Relaxed structures from a DFT study of these cases:
- solid Zr(C11H19O4)2(OtBu)2 (C11H19O4 has SMILES CC(C)(C)OC(=O)C=C([O-])OC(C)(C)C); molecular crystal, 4 formula units per primitive cell, an ordered model of a disordered crystal
- gaseous Zr(C11H19O4)2(OtBu)2 (C11H19O4 has SMILES CC(C)(C)OC(=O)C=C([O-])OC(C)(C)C); 4 formula units per primitive cell, an ordered model of a disordered crystal

They can include metastable forms, forms that only their symmetry keeps from distorting, and reference structures, such as a clean host or a free molecule. Many lattices were held, and may come from another functional.

The crystal (ZrC30H56O10), relaxed in rev-vdW-DF2 with the lattice free:
{"group": "P-1", "cell": {"a": 13.774, "b": 15.926, "c": 16.831, "alpha": 84.89, "beta": 88.65, "gamma": 84.48}, "sites": [["C", "2i", 0.0046, 0.7415, 0.576], ["C", "2i", 0.007, 0.7493, 0.9129], ["C", "2i", 0.0142, 0.4038, 0.8314], ["C", "2i", 0.0176, 0.8166, 0.8431], ["C", "2i", 0.0187, 0.6621, 0.6347], ["C", "2i", 0.019, 0.66, 0.8844], ["C", "2i", 0.0484, 0.277, 0.4986], ["C", "2i", 0.0505, 0.3959, 0.6858], ["C", "2i", 0.0509, 0.1858, 0.3832], ["C", "2i", 0.0529, 0.2608, 0.7752], ["C", "2i", 0.0718, 0.3541, 0.7694], ["C", "2i", 0.072, 0.9508, 0.2877], ["C", "2i", 0.0802, 0.7582, 0.9782], ["C", "2i", 0.1107, 0.0013, 0.5459], ["C", "2i", 0.1425, 0.9313, 0.1508], ["C", "2i", 0.1602, 0.9151, 0.2404], ["C", "2i", 0.1741, 0.0128, 0.8841], ["C", "2i", 0.1877, 0.4797, 0.504], ["C", "2i", 0.1908, 0.7777, 0.3236], ["C", "2i", 0.1918, 0.5171, 0.0287], ["C", "2i", 0.2058, 0.6899, 0.3203], ["C", "2i", 0.221, 0.9806, 0.552], ["C", "2i", 0.2252, 0.6343, 0.3891], ["C", "2i", 0.2283, 0.3313, 0.8421], ["C", "2i", 0.2365, 0.4542, 0.168], ["C", "2i", 0.2538, 0.991, 0.6365], ["C", "2i", 0.2548, 0.9496, 0.2621], ["C", "2i", 0.2554, 0.4485, 0.0785], ["C", "2i", 0.2611, 0.5513, 0.7203], ["C", "2i", 0.2665, 0.4841, 0.4388], ["C", "2i", 0.2734, 0.4047, 0.3936], ["C", "2i", 0.2751, 0.0361, 0.49], ["C", "2i", 0.2799, 0.6876, 0.7841], ["C", "2i", 0.2855, 0.9981, 0.8856], ["C", "2i", 0.3083, 0.1862, 0.2985], ["C", "2i", 0.3107, 0.0659, 0.0094], ["C", "2i", 0.3194, 0.9088, 0.8641], ["C", "2i", 0.3285, 0.3388, 0.8368], ["C", "2i", 0.3315, 0.6068, 0.7539], ["C", "2i", 0.3353, 0.064, 0.8317], ["C", "2i", 0.3381, 0.2412, 0.6424], ["C", "2i", 0.3419, 0.7079, 0.1244], ["C", "2i", 0.3547, 0.1224, 0.1327], ["C", "2i", 0.3637, 0.4543, 0.0581], ["C", "2i", 0.365, 0.0591, 0.0798], ["C", "2i", 0.3659, 0.4979, 0.4714], ["C", "2i", 0.3854, 0.6758, 0.6237], ["C", "2i", 0.3927, 0.3054, 0.8981], ["C", "2i", 0.3935, 0.5577, 0.8198], ["C", "2i", 0.409, 0.1677, 0.2607], ["C", "2i", 0.4275, 0.7031, 0.9911], ["C", "2i", 0.4309, 0.7322, 0.0749], ["C", "2i", 0.4397, 0.827, 0.0743], ["C", "2i", 0.4473, 0.2261, 0.6244], ["C", "2i", 0.4499, 0.2476, 0.2226], ["C", "2i", 0.4593, 0.7316, 0.4982], ["C", "2i", 0.4665, 0.6861, 0.5736], ["C", "2i", 0.4793, 0.1207, 0.3218], ["C", "2i", 0.4801, 0.1314, 0.6283], ["C", "2i", 0.4942, 0.7271, 0.3207], ["H", "2i", 0.0064, 0.9209, 0.2735], ["H", "2i", 0.0071, 0.6127, 0.9346], ["H", "2i", 0.0076, 0.8803, 0.8645], ["H", "2i", 0.008, 0.3302, 0.5264], ["H", "2i", 0.0081, 0.1697, 0.3333], ["H", "2i", 0.0235, 0.7443, 0.2397], ["H", "2i", 0.0272, 0.6057, 0.3273], ["H", "2i", 0.028, 0.3754, 0.8924], ["H", "2i", 0.033, 0.4699, 0.8268], ["H", "2i", 0.0354, 0.3452, 0.1615], ["H", "2i", 0.0387, 0.1879, 0.2014], ["H", "2i", 0.0521, 0.3585, 0.3436], ["H", "2i", 0.0526, 0.2211, 0.5424], ["H", "2i", 0.0586, 0.0194, 0.2709], ["H", "2i", 0.059, 0.6099, 0.6054], ["H", "2i", 0.0604, 0.6751, 0.6865], ["H", "2i", 0.0634, 0.1294, 0.4255], ["H", "2i", 0.0643, 0.595, 0.1806], ["H", "2i", 0.0665, 0.23, 0.8354], ["H", "2i", 0.0677, 0.4623, 0.6808], ["H", "2i", 0.0681, 0.8218, 0.9998], ["H", "2i", 0.0714, 0.711, 0.0292], ["H", "2i", 0.0734, 0.959, 0.5893], ["H", "2i", 0.0757, 0.9041, 0.1349], ["H", "2i", 0.084, 0.9407, 0.3522], ["H", "2i", 0.0869, 0.9914, 0.4858], ["H", "2i", 0.0883, 0.0674, 0.5579], ["H", "2i", 0.0901, 0.8083, 0.8139], ["H", "2i", 0.0923, 0.6451, 0.8588], ["H", "2i", 0.0944, 0.3619, 0.6412], ["H", "2i", 0.1001, 0.2272, 0.732], ["H", "2i", 0.114, 0.5115, 0.0427], ["H", "2i", 0.116, 0.475, 0.4778], ["H", "2i", 0.122, 0.2038, 0.3597], ["H", "2i", 0.1231, 0.2935, 0.4839], ["H", "2i", 0.1343, 0, 0.1335], ["H", "2i", 0.1421, 0.9696, 0.9301], ["H", "2i", 0.1478, 0.0782, 0.8943], ["H", "2i", 0.1489, 0.9985, 0.8255], ["H", "2i", 0.1559, 0.749, 0.9553], ["H", "2i", 0.1592, 0.4475, 0.183], ["H", "2i", 0.1835, 0.5352, 0.5385], ["H", "2i", 0.2026, 0.3972, 0.3673], ["H", "2i", 0.2035, 0.664, 0.2628], ["H", "2i", 0.2041, 0.5096, 0.9647], ["H", "2i", 0.2045, 0.9028, 0.1167], ["H", "2i", 0.2053, 0.4225, 0.5448], ["H", "2i", 0.2088, 0.5811, 0.0406], ["H", "2i", 0.2115, 0.5285, 0.768], ["H", "2i", 0.2169, 0.948, 0.6796], ["H", "2i", 0.2176, 0.5865, 0.6723], ["H", "2i", 0.2265, 0.7197, 0.7414], ["H", "2i", 0.235, 0.0567, 0.6517], ["H", "2i", 0.2423, 0.6708, 0.841], ["H", "2i", 0.2499, 0.0181, 0.2444], ["H", "2i", 0.2504, 0.0277, 0.4298], ["H", "2i", 0.2551, 0.5151, 0.1871], ["H", "2i", 0.2574, 0.2228, 0.2563], ["H", "2i", 0.2615, 0.1038, 0.5001], ["H", "2i", 0.2686, 0.9388, 0.3263], ["H", "2i", 0.2746, 0.7385, 0.0963], ["H", "2i", 0.278, 0.1268, 0.3203], ["H", "2i", 0.2812, 0.403, 0.2023], ["H", "2i", 0.2844, 0.8616, 0.9041], ["H", "2i", 0.2945, 0.3486, 0.4348], ["H", "2i", 0.296, 0.2105, 0.6002], ["H", "2i", 0.2993, 0.9014, 0.8023], ["H", "2i", 0.3013, 0.4953, 0.6969], ["H", "2i", 0.3137, 0.1286, 0.8479], ["H", "2i", 0.3141, 0.3095, 0.6377], ["H", "2i", 0.3146, 0.0599, 0.7695], ["H", "2i", 0.3157, 0.2229, 0.3502], ["H", "2i", 0.3171, 0.9198, 0.2291], ["H", "2i", 0.3218, 0.2153, 0.7036], ["H", "2i", 0.328, 0.409, 0.3449], ["H", "2i", 0.3331, 0.9758, 0.6416], ["H", "2i", 0.3336, 0.7318, 0.7958], ["H", "2i", 0.3388, 0.6388, 0.1291], ["H", "2i", 0.3447, 0.7282, 0.185], ["H", "2i", 0.346, 0.534, 0.8685], ["H", "2i", 0.3543, 0.0176, 0.4927], ["H", "2i", 0.3586, 0.7301, 0.963], ["H", "2i", 0.3586, 0.3673, 0.7817], ["H", "2i", 0.3619, 0.5537, 0.5056], ["H", "2i", 0.3731, 0.8624, 0.0495], ["H", "2i", 0.3775, 0.4501, 0.9937], ["H", "2i", 0.388, 0.5143, 0.0748], ["H", "2i", 0.3924, 0.4417, 0.5107], ["H", "2i", 0.3991, 0.2828, 0.1796], ["H", "2i", 0.3992, 0.8964, 0.8694], ["H", "2i", 0.4079, 0.4017, 0.0907], ["H", "2i", 0.4138, 0.0023, 0.0946], ["H", "2i", 0.4152, 0.051, 0.8356], ["H", "2i", 0.4154, 0.7395, 0.3309], ["H", "2i", 0.4194, 0.5057, 0.4222], ["H", "2i", 0.4295, 0.6336, 0.9939], ["H", "2i", 0.4371, 0.5031, 0.797], ["H", "2i", 0.4399, 0.1008, 0.5848], ["H", "2i", 0.4413, 0.8801, 0.384], ["H", "2i", 0.4433, 0.5988, 0.8438], ["H", "2i", 0.4476, 0.8441, 0.1358], ["H", "2i", 0.449, 0.8944, 0.7064], ["H", "2i", 0.4513, 0.0613, 0.3468], ["H", "2i", 0.4631, 0.3442, 0.407], ["H", "2i", 0.4641, 0.1021, 0.6884], ["H", "2i", 0.4643, 0.2887, 0.2693], ["H", "2i", 0.4804, 0.7691, 0.8083], ["H", "2i", 0.4857, 0.3418, 0.6701], ["H", "2i", 0.4884, 0.2528, 0.7419], ["H", "2i", 0.4887, 0.7237, 0.9539], ["H", "2i", 0.4889, 0.1607, 0.3706], ["H", "2i", 0.498, 0.1531, 0.9623], ["O", "2i", 0.0888, 0.2365, 0.055], ["O", "2i", 0.0977, 0.7662, 0.5515], ["O", "2i", 0.1711, 0.8212, 0.2522], ["O", "2i", 0.1781, 0.3617, 0.7762], ["O", "2i", 0.1828, 0.2978, 0.9027], ["O", "2i", 0.1939, 0.8175, 0.3867], ["O", "2i", 0.2297, 0.3685, 0.059], ["O", "2i", 0.2309, 0.656, 0.4596], ["O", "2i", 0.237, 0.5517, 0.3749], ["O", "2i", 0.2434, 0.8947, 0.5363], ["O", "2i", 0.2531, 0.1295, 0.984], ["O", "2i", 0.2975, 0.7077, 0.61], ["O", "2i", 0.3004, 0.1926, 0.1222], ["O", "2i", 0.3223, 0.9966, 0.968], ["O", "2i", 0.3689, 0.2684, 0.9648], ["O", "2i", 0.381, 0.7671, 0.4667], ["O", "2i", 0.4063, 0.6274, 0.6922], ["O", "2i", 0.4063, 0.105, 0.2003], ["O", "2i", 0.4541, 0.2647, 0.541], ["O", "2i", 0.4874, 0.3159, 0.8797], ["Zr", "2i", 0.222, 0.2571, 0.0227], ["Zr", "2i", 0.2284, 0.78, 0.5097]]}

A free molecule (30 C, 56 H, 10 O and 1 Zr atoms), relaxed in rev-vdW-DF2:
97
pbc="F F F"
H 3.926 -0.78 1.348
H -3.182 0.046 2.921
H 4.424 -4.676 -0.695
H 5.264 -3.586 -1.832
H 4.257 -4.924 -2.457
H 2.157 -1.855 -3.071
H 3.021 -3.214 -3.843
H 3.945 -1.861 -3.14
H 0.957 -3.412 -1.445
H 1.912 -4.5 -0.393
H 1.754 -4.855 -2.133
H 3.223 1.8 4.834
H 2.64 3.489 4.775
H 4.004 2.975 3.74
H 0.918 0.905 4.297
H 0.003 1.542 2.899
H 0.315 2.583 4.315
H 1.116 3.235 1.34
H 2.811 3.728 1.631
H 1.511 4.342 2.685
H -1.305 -3.314 4.994
H -0.792 -4.857 4.252
H -2.437 -4.225 3.957
H 0.642 -2.073 3.959
H 0.983 -2.222 2.211
H 1.207 -3.625 3.289
H -0.623 -3.539 0.729
H -2.097 -4.26 1.437
H -0.506 -5.001 1.752
H -4.245 4.283 2.592
H -5.474 3.603 1.49
H -4.671 5.148 1.087
H -4.758 2.553 -0.71
H -3.056 2.671 -1.246
H -4.069 4.139 -1.142
H -1.794 4.202 1.96
H -2.203 5.156 0.51
H -1.303 3.625 0.338
H -0.41 3.985 -2.431
H 0.773 4.043 -1.093
H 1.206 4.706 -2.695
H 3.015 1.354 -2.436
H 2.754 2.484 -1.081
H 3.297 3.105 -2.669
H 1.381 1.303 -4.375
H 1.607 3.053 -4.671
H -0.032 2.394 -4.382
H -1.045 -1.265 -4.553
H -0.49 -2.738 -3.71
H -2 -2.774 -4.667
H -3.91 -0.559 -2.225
H -3.059 0.007 -3.69
H -4.081 -1.46 -3.762
H -1.703 -3.548 -1.646
H -3.266 -3.604 -2.511
H -3.101 -2.637 -1.014
O 3.419 -2.316 -0.575
O 2.755 1.177 2.389
O -1.764 -2.015 2.828
O -3.378 2.118 1.521
O 1.481 -1.169 -0.893
O 1.095 0.915 0.854
O -0.791 -1.182 0.945
O -1.741 1.287 0.177
O 0.426 1.532 -1.924
O -1.313 -0.929 -1.95
C 2.57 -1.322 -0.228
C 2.21 0.53 1.332
C -1.638 -1.051 1.886
C -2.498 1.142 1.207
C 2.984 -0.546 0.858
C -2.505 0.044 2.071
C 4.344 -4.165 -1.666
C 3.05 -2.489 -3.014
C 1.852 -4.044 -1.394
C 3.043 2.661 4.174
C 0.739 1.795 3.672
C 1.857 3.466 2.114
C -1.384 -3.943 4.095
C 0.579 -2.742 3.087
C -1.032 -4.043 1.612
C -4.524 4.155 1.535
C -3.846 3.168 -0.671
C -2.094 4.132 0.902
C 0.659 3.901 -2.179
C 2.656 2.361 -2.17
C 1.029 2.309 -4.099
C -1.379 -2.156 -4
C -3.381 -0.887 -3.134
C -2.587 -2.958 -1.933
C 3.124 -3.248 -1.689
C 2.054 2.29 3.071
C -0.865 -3.192 2.871
C -3.431 3.401 0.782
C 1.19 2.524 -2.59
C -2.161 -1.733 -2.751
Zr -0.212 0.122 -0.746

A free molecule (30 C, 56 H, 10 O and 1 Zr atoms), relaxed in rev-vdW-DF2:
97
pbc="F F F"
H 4.255 0.097 0.007
H -2.09 -3.548 -1.113
H 4.758 2.908 -3.381
H 4.975 4.004 -1.989
H 4.079 4.56 -3.432
H 1.374 3.936 -0.884
H 2.171 5.171 -1.897
H 3.013 4.522 -0.467
H 1.064 2.372 -2.869
H 2.489 1.858 -3.823
H 1.853 3.515 -3.992
H 4.235 -3.88 1.874
H 3.385 -4.317 3.384
H 4.432 -2.869 3.332
H 2.062 -3.82 0.574
H 0.667 -2.887 1.191
H 1.226 -4.342 2.06
H 0.941 -1.456 3.281
H 2.534 -1.356 4.09
H 1.543 -2.83 4.251
H 1.048 -4.502 -3.983
H 1.721 -3.406 -5.223
H -0.048 -3.607 -5.071
H 2.264 -3.286 -2.129
H 2.155 -1.505 -1.99
H 3.007 -2.245 -3.37
H 0.597 -0.222 -3.555
H -0.389 -1.111 -4.752
H 1.365 -0.918 -5.011
H -4.174 -4.308 2.656
H -5.451 -3.348 1.86
H -5.13 -3.133 3.605
H -5.065 -0.881 1.378
H -3.625 -0.057 2.045
H -4.894 -0.677 3.14
H -2.005 -3.209 3.343
H -2.943 -2.074 4.35
H -1.786 -1.443 3.147
H -1.948 1.378 3.998
H -0.41 0.48 4.139
H -0.69 1.932 5.143
H 1.696 3.033 2.375
H 1.714 1.438 3.174
H 1.538 2.926 4.153
H -1.977 3.664 2.885
H -0.47 4.344 2.213
H -0.703 4.27 3.986
H -4.073 0.502 -1.285
H -4.2 2.072 -0.441
H -4.825 1.9 -2.11
H -1.361 1.557 -3.655
H -2.405 0.198 -3.155
H -3.104 1.58 -4.052
H -2.707 4.005 -1.139
H -3.28 3.895 -2.831
H -1.533 3.788 -2.466
O 3.439 2.051 -1.348
O 3.153 -1.58 1.511
O -0.288 -2.757 -2.656
O -3.125 -2.66 0.995
O 1.33 1.564 -0.654
O 1.17 -0.545 1.101
O -0.101 -0.883 -1.376
O -1.749 -0.858 0.833
O -0.535 1.737 1.793
O -1.675 1.579 -1.01
C 2.585 1.289 -0.629
C 2.424 -0.616 0.902
C -0.664 -2.002 -1.597
C -2.159 -1.975 0.346
C 3.181 0.246 0.084
C -1.687 -2.582 -0.821
C 4.279 3.696 -2.782
C 2.336 4.264 -1.296
C 2.03 2.696 -3.277
C 3.718 -3.477 2.757
C 1.554 -3.462 1.484
C 1.836 -2.023 3.56
C 0.896 -3.549 -4.51
C 2.144 -2.347 -2.693
C 0.588 -1.072 -4.245
C -4.663 -3.324 2.627
C -4.341 -0.871 2.207
C -2.518 -2.234 3.347
C -0.863 1.483 4.152
C 1.267 2.444 3.201
C -0.89 3.744 3.036
C -4.024 1.594 -1.418
C -2.364 1.29 -3.289
C -2.539 3.515 -2.11
C 2.972 3.188 -2.177
C 2.516 -2.635 2.335
C 0.86 -2.389 -3.519
C -3.646 -2.229 2.315
C -0.256 2.349 3.042
C -2.646 1.995 -1.957
Zr -0.424 0.673 0.168
